Relaxed structures from a DFT study of Y on Rh's site at the intrinsic stacking fault on (111) in Rh (Fm-3m)

They can include metastable forms and reference structures, such as a clean host or a free molecule. Learned potentials proposed many of the starting structures, and made any amorphous part.

A guest at one site (Rh131Y), relaxed in r2SCAN:
132
Lattice="8.0634 -4.6554 0 0 9.3109 0 0 0 24.1441" pbc="T T T"
Rh 5.374 -3.103 2.183
Rh 1.344 -0.776 2.184
Rh 4.033 -0.777 2.186
Rh 6.718 -0.775 2.183
Rh 0 1.552 2.184
Rh 2.688 1.552 2.184
Rh 5.377 1.553 2.183
Rh 1.344 3.881 2.186
Rh 4.033 3.881 2.183
Rh 6.718 3.879 2.186
Rh 0 6.205 2.183
Rh 2.688 6.205 2.183
Rh 6.721 -3.88 4.369
Rh 2.688 -1.55 4.369
Rh 5.375 -1.552 4.376
Rh 1.344 0.776 4.38
Rh 4.03 0.775 4.369
Rh 6.72 0.776 4.375
Rh 0.002 3.103 4.369
Rh 2.686 3.103 4.369
Rh 5.376 3.104 4.376
Rh 1.344 5.431 4.376
Rh 4.032 5.431 4.375
Rh 0 7.761 4.369
Rh 6.697 -2.315 6.537
Rh 4.055 2.341 6.537
Rh 1.344 6.957 6.537
Rh -0.001 0 6.569
Rh 2.688 0 6.569
Rh 5.37 0.005 6.571
Rh 8.062 -0.007 6.571
Rh 1.344 2.328 6.569
Rh 6.727 2.33 6.571
Rh 2.69 4.648 6.571
Rh 5.381 4.661 6.571
Rh 4.025 6.985 6.571
Rh 8.035 -3.087 8.724
Rh 2.716 1.568 8.724
Rh 1.344 8.502 8.724
Rh 5.372 -3.099 8.758
Rh 4.017 -0.767 8.775
Rh 6.714 -0.775 8.758
Rh 5.38 1.556 8.758
Rh 1.344 3.862 8.775
Rh 4.038 3.881 8.758
Rh 6.735 3.888 8.775
Rh 0.002 6.201 8.758
Rh 2.686 6.201 8.758
Rh 5.376 -1.552 10.965
Rh 8.031 -1.497 10.963
Y 1.344 0.776 11.012
Rh 4.095 0.777 10.963
Rh 6.72 0.776 10.962
Rh 8.032 3.048 10.963
Rh 5.375 3.103 10.965
Rh 2.72 3.158 10.963
Rh 1.344 5.432 10.965
Rh 4.032 5.431 10.962
Rh 6.656 5.432 10.963
Rh 2.719 7.703 10.963
Rh 8.002 -3.068 13.233
Rh 4.017 -0.767 13.177
Rh 6.717 -0.766 13.19
Rh 5.386 1.549 13.19
Rh 8.056 1.544 13.19
Rh 2.749 1.587 13.233
Rh 1.344 3.862 13.177
Rh 4.035 3.89 13.19
Rh 6.734 3.888 13.177
Rh 2.695 6.2 13.19
Rh 5.365 6.205 13.19
Rh 1.344 8.464 13.233
Rh 2.698 -1.553 15.392
Rh 5.377 -1.553 15.378
Rh 1.344 0.776 15.369
Rh 4.038 0.768 15.392
Rh 6.72 0.776 15.386
Rh 0.004 3.113 15.392
Rh 2.684 3.113 15.392
Rh 5.374 3.103 15.378
Rh 8.054 3.103 15.392
Rh 1.344 5.433 15.378
Rh 4.032 5.431 15.386
Rh 6.714 5.423 15.392
Rh 4.034 -2.328 17.572
Rh 6.717 -2.326 17.572
Rh 0.001 0.001 17.568
Rh 2.687 0.001 17.568
Rh 5.377 -0.001 17.572
Rh 1.344 2.326 17.568
Rh 4.034 2.329 17.572
Rh 6.718 2.327 17.572
Rh 0.001 4.657 17.572
Rh 2.687 4.657 17.572
Rh 5.374 4.654 17.572
Rh 1.344 6.981 17.572
Rh 5.376 -3.104 19.763
Rh 1.344 -0.776 19.761
Rh 4.032 -0.776 19.762
Rh 6.72 -0.776 19.763
Rh 0 1.552 19.761
Rh 2.688 1.552 19.761
Rh 5.375 1.551 19.763
Rh 1.344 3.879 19.762
Rh 4.031 3.88 19.763
Rh 6.72 3.88 19.762
Rh 0 6.208 19.763
Rh 2.688 6.208 19.763
Rh 1.344 0.776 21.949
Rh 6.719 -3.88 21.951
Rh 2.688 -1.552 21.951
Rh 5.375 -1.552 21.952
Rh 4.032 0.776 21.951
Rh 6.72 0.776 21.95
Rh 0 3.104 21.951
Rh 2.688 3.104 21.951
Rh 5.376 3.104 21.952
Rh 1.344 5.431 21.952
Rh 4.032 5.431 21.95
Rh 0 7.759 21.951
Rh 4.032 -2.327 24.14
Rh 6.72 -2.328 24.14
Rh 0.001 0.001 24.138
Rh 2.687 0.001 24.138
Rh 5.375 0 24.14
Rh 1.344 2.326 24.138
Rh 4.032 2.328 24.14
Rh 6.72 2.328 24.14
Rh 0 4.655 24.14
Rh 2.688 4.655 24.14
Rh 5.376 4.655 24.14
Rh 1.344 6.983 24.14

A guest at one site (Rh131Y), relaxed in r2SCAN:
132
Lattice="8.0634 -4.6554 0 0 9.3109 0 0 0 24.1441" pbc="T T T"
Rh 5.376 -3.104 2.181
Rh 1.343 -0.775 2.174
Rh 4.032 -0.775 2.174
Rh 6.719 -0.776 2.182
Rh 0 1.551 2.174
Rh 2.688 1.552 2.182
Rh 5.375 1.551 2.174
Rh 1.345 3.88 2.174
Rh 4.031 3.88 2.174
Rh 6.72 3.88 2.182
Rh 0 6.207 2.181
Rh 2.688 6.207 2.182
Rh 8.044 -1.54 4.341
Rh 5.395 3.115 4.341
Rh 2.688 7.736 4.341
Rh 6.724 -3.875 4.376
Rh 5.369 -1.55 4.376
Rh 1.343 0.776 4.367
Rh 4.032 0.776 4.367
Rh 6.715 0.781 4.376
Rh 2.688 3.104 4.367
Rh 1.342 5.425 4.376
Rh 4.033 5.425 4.376
Rh 0.006 7.761 4.376
Rh 2.688 -0.038 6.519
Rh 1.311 2.347 6.519
Rh 4.065 2.347 6.519
Rh 6.713 -2.322 6.569
Rh 0.014 0.008 6.586
Rh 5.362 0.008 6.586
Rh 8.056 0.003 6.569
Rh 6.726 2.333 6.569
Rh 2.688 4.639 6.586
Rh 5.383 4.658 6.569
Rh 1.345 6.975 6.569
Rh 4.03 6.975 6.569
Rh 5.376 -3.104 8.771
Rh 8.009 -3.102 8.775
Rh 4.058 -0.824 8.775
Rh 6.72 -0.776 8.775
Y 2.688 1.552 8.807
Rh 5.43 1.553 8.775
Rh 1.316 3.926 8.775
Rh 4.06 3.926 8.775
Rh 6.719 3.879 8.775
Rh 0 6.207 8.771
Rh 2.688 6.208 8.775
Rh 1.318 8.487 8.775
Rh 5.378 -1.56 10.976
Rh 2.688 -1.535 10.966
Rh 1.29 0.745 11.039
Rh 4.086 0.745 11.039
Rh 6.728 0.778 10.976
Rh 0.014 3.095 10.966
Rh 5.361 3.095 10.966
Rh 8.061 3.095 10.976
Rh 2.688 3.166 11.039
Rh 1.338 5.438 10.976
Rh 4.038 5.438 10.976
Rh 6.711 5.433 10.976
Rh 5.376 -3.104 13.191
Rh 8.053 -3.096 13.204
Rh 4.03 -0.789 13.204
Rh 6.717 -0.774 13.185
Rh 2.688 1.552 13.185
Rh 5.387 1.56 13.204
Rh 1.332 3.885 13.204
Rh 4.044 3.885 13.204
Rh 6.722 3.881 13.185
Rh 0 6.207 13.191
Rh 2.688 6.204 13.185
Rh 1.345 8.522 13.204
Rh 6.719 -3.879 15.377
Rh 5.375 -1.552 15.377
Rh 8.062 -1.551 15.385
Rh 1.345 0.776 15.378
Rh 4.031 0.776 15.378
Rh 6.72 0.776 15.377
Rh 2.688 3.102 15.378
Rh 5.377 3.105 15.385
Rh 1.343 5.431 15.377
Rh 4.032 5.431 15.377
Rh 0 7.759 15.377
Rh 2.688 7.757 15.385
Rh 4.032 -2.327 17.565
Rh 6.72 -2.329 17.565
Rh 0 0 17.564
Rh 2.688 0 17.565
Rh 5.376 0 17.564
Rh 1.344 2.328 17.565
Rh 4.032 2.328 17.565
Rh 6.72 2.327 17.565
Rh 0.001 4.656 17.565
Rh 2.688 4.655 17.564
Rh 5.375 4.656 17.565
Rh 1.343 6.984 17.565
Rh 5.376 -3.104 19.756
Rh 1.344 -0.776 19.757
Rh 4.031 -0.776 19.757
Rh 6.719 -0.776 19.757
Rh 0 1.552 19.757
Rh 2.688 1.552 19.756
Rh 5.376 1.552 19.757
Rh 1.343 3.879 19.757
Rh 4.032 3.879 19.757
Rh 6.72 3.88 19.757
Rh 0 6.207 19.756
Rh 2.688 6.207 19.757
Rh 6.72 -3.879 21.947
Rh 2.688 -1.552 21.946
Rh 5.375 -1.552 21.947
Rh 1.345 0.776 21.943
Rh 4.031 0.776 21.943
Rh 6.719 0.776 21.947
Rh 0 3.104 21.946
Rh 2.688 3.103 21.943
Rh 5.375 3.104 21.946
Rh 1.344 5.431 21.947
Rh 4.032 5.431 21.947
Rh 0 7.759 21.947
Rh 6.719 -2.327 24.134
Rh -0.001 0 24.136
Rh 2.688 0 24.133
Rh 5.376 0 24.136
Rh 8.062 0.001 24.134
Rh 1.344 2.328 24.133
Rh 4.031 2.328 24.133
Rh 6.721 2.328 24.134
Rh 2.688 4.656 24.136
Rh 5.377 4.656 24.134
Rh 1.344 6.982 24.134
Rh 4.032 6.982 24.134

A guest at one site (Rh131Y), relaxed in r2SCAN:
132
Lattice="8.0634 -4.6554 0 0 9.3109 0 0 0 24.1441" pbc="T T T"
Rh 5.354 -3.091 2.145
Rh 2.709 1.564 2.145
Rh 0 6.182 2.145
Rh 1.345 -0.777 2.171
Rh 4.027 -0.77 2.182
Rh 6.717 -0.783 2.182
Rh 0 1.553 2.171
Rh 5.383 1.553 2.182
Rh 1.347 3.873 2.182
Rh 4.036 3.885 2.182
Rh 6.718 3.879 2.171
Rh 2.681 6.208 2.182
Rh 6.684 -3.859 4.317
Rh 1.379 0.796 4.317
Rh 0 7.718 4.317
Rh 2.674 -1.544 4.388
Rh 5.369 -1.549 4.374
Rh 4.037 0.78 4.374
Rh 6.72 0.769 4.374
Rh 0 3.088 4.388
Rh 2.694 3.107 4.374
Rh 5.389 3.111 4.388
Rh 1.343 5.424 4.374
Rh 4.026 5.435 4.374
Rh 4.031 -2.327 6.585
Rh 6.691 -2.279 6.585
Y 0 0 6.577
Rh 2.745 0 6.585
Rh 5.376 0 6.584
Rh 4.032 2.328 6.585
Rh 6.691 2.278 6.585
Rh 1.373 2.377 6.585
Rh 0 4.655 6.585
Rh 2.688 4.655 6.584
Rh 5.319 4.656 6.585
Rh 1.372 6.934 6.585
Rh 5.388 -3.111 8.774
Rh 1.372 -0.792 8.848
Rh 4.037 -0.781 8.788
Rh 6.721 -0.769 8.788
Rh 2.675 1.545 8.774
Rh 5.368 1.55 8.788
Rh 0 1.584 8.848
Rh 1.342 3.887 8.788
Rh 4.026 3.874 8.788
Rh 6.691 3.863 8.848
Rh 0 6.222 8.774
Rh 2.695 6.205 8.788
Rh 6.715 -3.877 10.99
Rh 2.709 -1.564 11.017
Rh 5.383 -1.551 10.974
Rh 1.348 0.778 10.99
Rh 4.028 0.77 10.974
Rh 6.716 0.782 10.974
Rh 0 3.129 11.017
Rh 2.681 3.104 10.974
Rh 5.354 3.091 11.017
Rh 1.348 5.437 10.974
Rh 4.035 5.425 10.974
Rh 0 7.754 10.99
Rh 5.372 -3.101 13.189
Rh 1.346 -0.777 13.19
Rh 4.034 -0.775 13.191
Rh 6.718 -0.775 13.191
Rh 5.375 1.55 13.191
Rh 0 1.554 13.19
Rh 2.692 1.554 13.189
Rh 1.346 3.881 13.191
Rh 4.03 3.88 13.191
Rh 6.718 3.878 13.19
Rh 0 6.203 13.189
Rh 2.688 6.205 13.191
Rh 6.72 -3.88 15.371
Rh 2.689 -1.553 15.375
Rh 5.377 -1.552 15.373
Rh 1.344 0.776 15.371
Rh 4.031 0.774 15.373
Rh 6.719 0.778 15.373
Rh 0 3.105 15.375
Rh 2.686 3.104 15.373
Rh 5.374 3.103 15.375
Rh 1.345 5.433 15.373
Rh 4.033 5.43 15.373
Rh 0 7.759 15.371
Rh 4.031 -2.327 17.562
Rh 6.719 -2.328 17.56
Rh 0 0 17.556
Rh 2.687 0.001 17.56
Rh 5.376 0 17.558
Rh 1.344 2.327 17.56
Rh 4.032 2.328 17.562
Rh 6.72 2.328 17.56
Rh 0 4.655 17.562
Rh 2.688 4.655 17.558
Rh 5.376 4.656 17.56
Rh 1.343 6.983 17.56
Rh 1.343 -0.776 19.748
Rh 0 1.551 19.748
Rh 6.72 3.88 19.748
Rh 5.376 -3.104 19.751
Rh 4.032 -0.775 19.752
Rh 6.719 -0.776 19.752
Rh 2.687 1.552 19.751
Rh 5.376 1.552 19.752
Rh 1.344 3.879 19.752
Rh 4.032 3.88 19.752
Rh 0 6.208 19.751
Rh 2.687 6.207 19.752
Rh 6.72 -3.88 21.939
Rh 2.688 -1.552 21.942
Rh 5.374 -1.551 21.939
Rh 1.344 0.776 21.939
Rh 4.033 0.777 21.939
Rh 6.719 0.774 21.939
Rh 0 3.104 21.942
Rh 2.689 3.105 21.939
Rh 5.375 3.103 21.942
Rh 1.344 5.43 21.939
Rh 4.03 5.432 21.939
Rh 0 7.759 21.939
Rh 4.031 -2.327 24.132
Rh 6.72 -2.328 24.124
Rh 0 0 24.132
Rh 2.688 -0.001 24.124
Rh 5.376 0 24.131
Rh 1.343 2.328 24.124
Rh 4.033 2.328 24.132
Rh 6.719 2.328 24.124
Rh 0 4.654 24.132
Rh 2.688 4.655 24.131
Rh 5.376 4.655 24.124
Rh 1.345 6.984 24.124

A guest at one site (Rh131Y), relaxed in r2SCAN:
132
Lattice="8.0634 -4.6554 0 0 9.3109 0 0 0 24.1441" pbc="T T T"
Rh 0.013 0.008 0
Rh 5.362 0.008 0
Rh 2.688 4.64 0
Rh 5.376 -3.104 2.193
Rh 8.007 -3.104 2.192
Rh 4.06 -0.825 2.192
Rh 6.72 -0.776 2.192
Y 2.688 1.552 2.195
Rh 5.432 1.552 2.192
Rh 1.316 3.928 2.192
Rh 4.06 3.928 2.192
Rh 6.719 3.879 2.192
Rh 0 6.207 2.193
Rh 2.688 6.208 2.192
Rh 1.316 8.486 2.192
Rh 5.383 -1.555 4.4
Rh 2.688 -1.536 4.385
Rh 6.726 0.771 4.4
Rh 0.013 3.096 4.385
Rh 5.362 3.096 4.385
Rh 8.056 3.1 4.4
Rh 1.345 5.439 4.4
Rh 4.031 5.439 4.4
Rh 6.713 5.427 4.4
Rh 1.309 0.756 4.457
Rh 4.067 0.756 4.457
Rh 2.688 3.144 4.457
Rh 4.034 -2.321 6.595
Rh 6.724 -2.334 6.595
Rh 2.688 -0.002 6.606
Rh 5.396 -0.012 6.633
Rh 1.342 2.329 6.606
Rh 4.033 2.329 6.606
Rh 6.715 2.322 6.595
Rh 8.043 4.643 6.633
Rh 0.007 4.654 6.595
Rh 2.688 4.679 6.633
Rh 5.368 4.654 6.595
Rh 1.341 6.99 6.595
Rh 5.376 -3.104 8.787
Rh 1.345 -0.776 8.795
Rh 4.031 -0.776 8.795
Rh 6.722 -0.777 8.787
Rh 0 1.553 8.795
Rh 2.688 1.552 8.788
Rh 5.375 1.553 8.795
Rh 1.343 3.879 8.795
Rh 4.033 3.879 8.795
Rh 6.717 3.878 8.787
Rh 0 6.207 8.787
Rh 2.688 6.21 8.787
Rh 2.688 -1.551 10.971
Rh 5.377 -1.553 10.975
Rh 1.344 0.776 10.975
Rh 4.032 0.776 10.975
Rh 6.721 0.775 10.975
Rh 0.001 3.103 10.971
Rh 2.688 3.104 10.975
Rh 5.375 3.103 10.971
Rh 8.062 3.102 10.975
Rh 1.343 5.433 10.975
Rh 4.032 5.433 10.975
Rh 6.718 5.431 10.975
Rh 5.376 -3.104 13.176
Rh 1.343 -0.776 13.178
Rh 4.032 -0.776 13.178
Rh 6.719 -0.776 13.18
Rh -0.001 1.551 13.178
Rh 2.688 1.552 13.174
Rh 5.376 1.551 13.178
Rh 1.344 3.88 13.178
Rh 4.032 3.88 13.178
Rh 6.72 3.88 13.18
Rh 0 6.207 13.176
Rh 2.688 6.207 13.18
Rh 6.72 -3.88 15.363
Rh 2.688 -1.552 15.361
Rh 5.376 -1.552 15.363
Rh 1.345 0.776 15.358
Rh 4.031 0.776 15.358
Rh 6.719 0.776 15.363
Rh -0.001 3.104 15.361
Rh 2.688 3.103 15.358
Rh 5.376 3.104 15.361
Rh 1.344 5.431 15.363
Rh 4.032 5.431 15.363
Rh 0 7.759 15.363
Rh 6.718 -2.327 17.547
Rh 0.001 0 17.55
Rh 2.688 0 17.547
Rh 5.375 0 17.55
Rh 8.062 0.001 17.547
Rh 1.344 2.328 17.547
Rh 4.032 2.328 17.547
Rh 6.721 2.329 17.547
Rh 2.688 4.655 17.55
Rh 5.377 4.656 17.547
Rh 1.344 6.982 17.547
Rh 4.032 6.982 17.547
Rh 5.376 -3.104 19.742
Rh 1.343 -0.776 19.735
Rh 4.032 -0.776 19.735
Rh 6.718 -0.775 19.744
Rh 0 1.551 19.735
Rh 2.688 1.552 19.743
Rh 5.376 1.551 19.735
Rh 1.344 3.88 19.735
Rh 4.031 3.88 19.735
Rh 6.721 3.88 19.744
Rh 0 6.207 19.742
Rh 2.688 6.206 19.744
Rh 6.725 -3.874 21.938
Rh 5.368 -1.55 21.938
Rh 8.042 -1.54 21.901
Rh 1.343 0.775 21.928
Rh 4.033 0.775 21.928
Rh 6.714 0.781 21.938
Rh 2.688 3.105 21.928
Rh 5.397 3.116 21.901
Rh 1.342 5.424 21.938
Rh 4.034 5.424 21.938
Rh 2.688 7.735 21.901
Rh 0.007 7.761 21.938
Rh 6.714 -2.324 24.129
Rh 2.688 -0.039 24.075
Rh 8.057 0.003 24.129
Rh 1.31 2.347 24.075
Rh 4.066 2.347 24.075
Rh 6.725 2.332 24.129
Rh 5.382 4.658 24.129
Rh 1.344 6.976 24.129
Rh 4.031 6.976 24.129

A guest at one site (Rh131Y), relaxed in r2SCAN:
132
Lattice="8.0634 -4.6554 0 0 9.3109 0 0 0 24.1441" pbc="T T T"
Rh 4.032 -2.328 -0.002
Rh 6.691 -2.278 -0.002
Y 0 0 -0.002
Rh 2.745 0 -0.002
Rh 5.376 0 -0.002
Rh 4.032 2.328 -0.002
Rh 6.691 2.278 -0.002
Rh 1.372 2.377 -0.002
Rh 0 4.655 -0.002
Rh 2.688 4.655 -0.002
Rh 5.319 4.655 -0.002
Rh 1.372 6.934 -0.002
Rh 5.389 -3.112 2.191
Rh 4.037 -0.78 2.206
Rh 6.721 -0.769 2.206
Rh 2.674 1.544 2.191
Rh 5.369 1.549 2.206
Rh 1.343 3.886 2.206
Rh 4.026 3.875 2.206
Rh 0 6.223 2.191
Rh 2.694 6.205 2.206
Rh 1.377 -0.795 2.261
Rh 0 1.591 2.261
Rh 6.686 3.86 2.261
Rh 6.718 -3.879 4.408
Rh 2.711 -1.565 4.434
Rh 5.383 -1.554 4.397
Rh 1.345 0.777 4.408
Rh 4.026 0.77 4.397
Rh 6.717 0.783 4.397
Rh 0 3.13 4.434
Rh 2.68 3.102 4.397
Rh 5.353 3.09 4.434
Rh 1.346 5.439 4.397
Rh 4.037 5.426 4.397
Rh 0 7.757 4.408
Rh 4.032 -2.328 6.595
Rh 6.719 -2.328 6.603
Rh 0 0 6.595
Rh 2.688 0 6.603
Rh 5.376 0 6.595
Rh 1.344 2.327 6.603
Rh 4.031 2.327 6.595
Rh 6.72 2.328 6.603
Rh 0 4.656 6.595
Rh 2.688 4.655 6.595
Rh 5.376 4.656 6.603
Rh 1.344 6.983 6.603
Rh 5.374 -3.103 8.783
Rh 1.344 -0.776 8.786
Rh 4.033 -0.777 8.786
Rh 6.719 -0.774 8.786
Rh 0 1.551 8.786
Rh 2.689 1.552 8.783
Rh 5.374 1.551 8.786
Rh 1.344 3.881 8.786
Rh 4.03 3.879 8.786
Rh 6.72 3.88 8.786
Rh 0 6.206 8.783
Rh 2.689 6.206 8.786
Rh 6.72 -3.88 10.97
Rh 2.688 -1.552 10.969
Rh 5.376 -1.552 10.968
Rh 1.343 0.775 10.97
Rh 4.032 0.776 10.968
Rh 6.719 0.776 10.968
Rh 0 3.103 10.969
Rh 2.687 3.104 10.968
Rh 5.376 3.104 10.969
Rh 1.344 5.432 10.968
Rh 4.032 5.431 10.968
Rh 0 7.76 10.97
Rh 5.376 -3.104 13.172
Rh 1.343 -0.775 13.171
Rh 4.032 -0.776 13.173
Rh 6.719 -0.776 13.173
Rh 0 1.551 13.171
Rh 2.688 1.552 13.172
Rh 5.376 1.552 13.173
Rh 1.344 3.879 13.173
Rh 4.032 3.88 13.173
Rh 6.72 3.88 13.171
Rh 0 6.207 13.172
Rh 2.687 6.207 13.173
Rh 6.72 -3.88 15.355
Rh 2.689 -1.552 15.358
Rh 5.374 -1.551 15.355
Rh 1.344 0.776 15.355
Rh 4.033 0.777 15.355
Rh 6.719 0.774 15.355
Rh 0 3.105 15.358
Rh 2.689 3.105 15.355
Rh 5.374 3.103 15.358
Rh 1.344 5.43 15.355
Rh 4.03 5.432 15.355
Rh 0 7.759 15.355
Rh 4.031 -2.327 17.546
Rh 6.72 -2.328 17.538
Rh 0 0 17.546
Rh 2.688 0 17.538
Rh 5.376 0 17.546
Rh 1.344 2.328 17.538
Rh 4.032 2.328 17.546
Rh 6.719 2.328 17.538
Rh 0 4.655 17.546
Rh 2.688 4.655 17.546
Rh 5.376 4.655 17.538
Rh 1.344 6.983 17.538
Rh 5.353 -3.09 19.706
Rh 1.345 -0.777 19.732
Rh 4.026 -0.77 19.744
Rh 6.717 -0.783 19.744
Rh 0 1.554 19.732
Rh 2.711 1.565 19.706
Rh 5.383 1.554 19.744
Rh 1.346 3.872 19.744
Rh 4.037 3.885 19.744
Rh 6.718 3.879 19.732
Rh 0 6.181 19.706
Rh 2.68 6.209 19.744
Rh 6.686 -3.86 21.88
Rh 5.369 -1.549 21.935
Rh 1.377 0.795 21.88
Rh 4.037 0.78 21.935
Rh 6.721 0.769 21.935
Rh 2.694 3.106 21.935
Rh 1.343 5.424 21.935
Rh 4.026 5.436 21.935
Rh 0 7.72 21.88
Rh 2.674 -1.544 21.95
Rh 0 3.088 21.95
Rh 5.389 3.112 21.95
